Relaxed crystal structures

CaMn8O16 (Pc), relaxed in r2SCAN+U:
{"group": "Pc", "cell": {"a": 9.226, "b": 5.823, "c": 13.397, "beta": 131.23}, "sites": [["Ca", "2a", -0.0319, 0.1119, -0.0245], ["Mn", "2a", 0.1022, 0.3759, 0.7676], ["Mn", "2a", 0.0991, 0.124, 0.2712], ["Mn", "2a", 0.3864, 0.3807, 0.5706], ["Mn", "2a", 0.3963, 0.1184, 0.0779], ["Mn", "2a", 0.4469, 0.1193, 0.7851], ["Mn", "2a", 0.4537, 0.3789, 0.2875], ["Mn", "2a", 0.7388, 0.1354, 0.5915], ["Mn", "2a", 0.7394, 0.361, 0.0905], ["O", "2a", 0.1817, 0.3725, 0.3838], ["O", "2a", 0.1797, 0.1063, 0.898], ["O", "2a", 0.2647, 0.0982, 0.6], ["O", "2a", 0.2747, 0.3624, 0.0961], ["O", "2a", 0.3287, 0.1294, 0.2974], ["O", "2a", 0.3291, 0.3731, 0.7929], ["O", "2a", 0.523, 0.3469, 0.0666], ["O", "2a", 0.5193, 0.1273, 0.5711], ["O", "2a", 0.5635, 0.3691, 0.7649], ["O", "2a", 0.5728, 0.1238, 0.2708], ["O", "2a", 0.6632, 0.1135, 0.9715], ["O", "2a", 0.6574, 0.3846, 0.4732], ["O", "2a", 0.8504, 0.1131, 0.2183], ["O", "2a", 0.8474, 0.3834, 0.7132], ["O", "2a", 0.9813, 0.3374, 0.1309], ["O", "2a", 0.9898, 0.1218, 0.642]]}

ZnMn3O4 (P-43m), relaxed in r2SCAN+U:
{"group": "P-43m", "cell": {"a": 4.689}, "sites": [["Zn", "1a", 0, 0, 0], ["Mn", "3c", 0, 0.5, 0.5], ["O", "4e", 0.2436, 0.2436, 0.2436]]}

CdMn3O4 (P-43m), relaxed in r2SCAN+U:
{"group": "P-43m", "cell": {"a": 4.821}, "sites": [["Cd", "1a", 0, 0, 0], ["Mn", "3c", 0, 0.5, 0.5], ["O", "4e", 0.2618, 0.2618, 0.2618]]}

MnHfO3 (P63cm), relaxed in r2SCAN+U:
{"group": "P6_3cm", "cell": {"a": 5.874, "c": 12.116}, "sites": [["Hf", "2a", 0, 0, 0.275], ["Hf", "4b", "1/3", "2/3", 0.2173], ["Mn", "6c", 0.3366, 0, -0.0087], ["O", "6c", 0.2922, 0, 0.1755], ["O", "6c", 0.6246, 0, 0.3146], ["O", "2a", 0, 0, 0.4451], ["O", "4b", "1/3", "2/3", 0.0438]]}

MnScO3 (P63cm), relaxed in r2SCAN+U:
{"group": "P6_3cm", "cell": {"a": 5.838, "c": 11.18}, "sites": [["Sc", "2a", 0, 0, 0.275], ["Sc", "4b", "1/3", "2/3", 0.2293], ["Mn", "6c", 0.3331, 0, -0.0003], ["O", "6c", 0.3017, 0, 0.1676], ["O", "6c", 0.634, 0, 0.3326], ["O", "2a", 0, 0, 0.4678], ["O", "4b", "1/3", "2/3", 0.0261]]}

MgMn3O4 (P-43m), relaxed in r2SCAN+U:
{"group": "P-43m", "cell": {"a": 4.689}, "sites": [["Mg", "1a", 0, 0, 0], ["Mn", "3c", 0, 0.5, 0.5], ["O", "4e", 0.2428, 0.2428, 0.2428]]}

MgMn3O4 (P63mc), relaxed in r2SCAN+U:
{"group": "P6_3mc", "cell": {"a": 6.691, "c": 5.346}, "sites": [["Mg", "2b", "1/3", "2/3", 0], ["Mn", "6c", 0.8334, 0.1666, -0.0017], ["O", "2b", "1/3", "2/3", 0.3688], ["O", "6c", 0.828, 0.172, 0.3844]]}

Mn6GeO8 (I-4), relaxed in r2SCAN+U:
{"group": "I-4", "cell": {"a": 5.964, "c": 10.381}, "sites": [["Mn", "4e", 0, 0, 0.1894], ["Mn", "8g", 0.1207, 0.3055, 0.5348], ["Ge", "2c", 0, 0.5, 0.25], ["O", "8g", 0.0658, 0.7454, 0.3369], ["O", "8g", 0.1133, 0.2775, 0.9137]]}

Mn2GeO4 (I-4), relaxed in r2SCAN+U:
{"group": "I-4", "cell": {"a": 4.574, "c": 9.555}, "sites": [["Mn", "2a", 0, 0, 0], ["Ge", "2b", 0, 0, 0.5], ["Mn", "2c", 0, 0.5, 0.25], ["O", "8g", 0.257, 0.2976, 0.105]]}

ZnMn3O4 (I-42m), relaxed in r2SCAN+U:
{"group": "I-42m", "cell": {"a": 4.704, "c": 9.325}, "sites": [["Zn", "2a", 0, 0, 0], ["Mn", "2b", 0, 0, 0.5], ["Mn", "4d", 0, 0.5, 0.25], ["O", "8i", 0.243, 0.243, 0.1217]]}

ZnMn3O4 (I-42m), relaxed in r2SCAN:
{"group": "I-42m", "cell": {"a": 4.667, "c": 9.252}, "sites": [["Zn", "2a", 0, 0, 0], ["Mn", "2b", 0, 0, 0.5], ["Mn", "4d", 0, 0.5, 0.25], ["O", "8i", 0.2446, 0.2446, 0.1223]]}
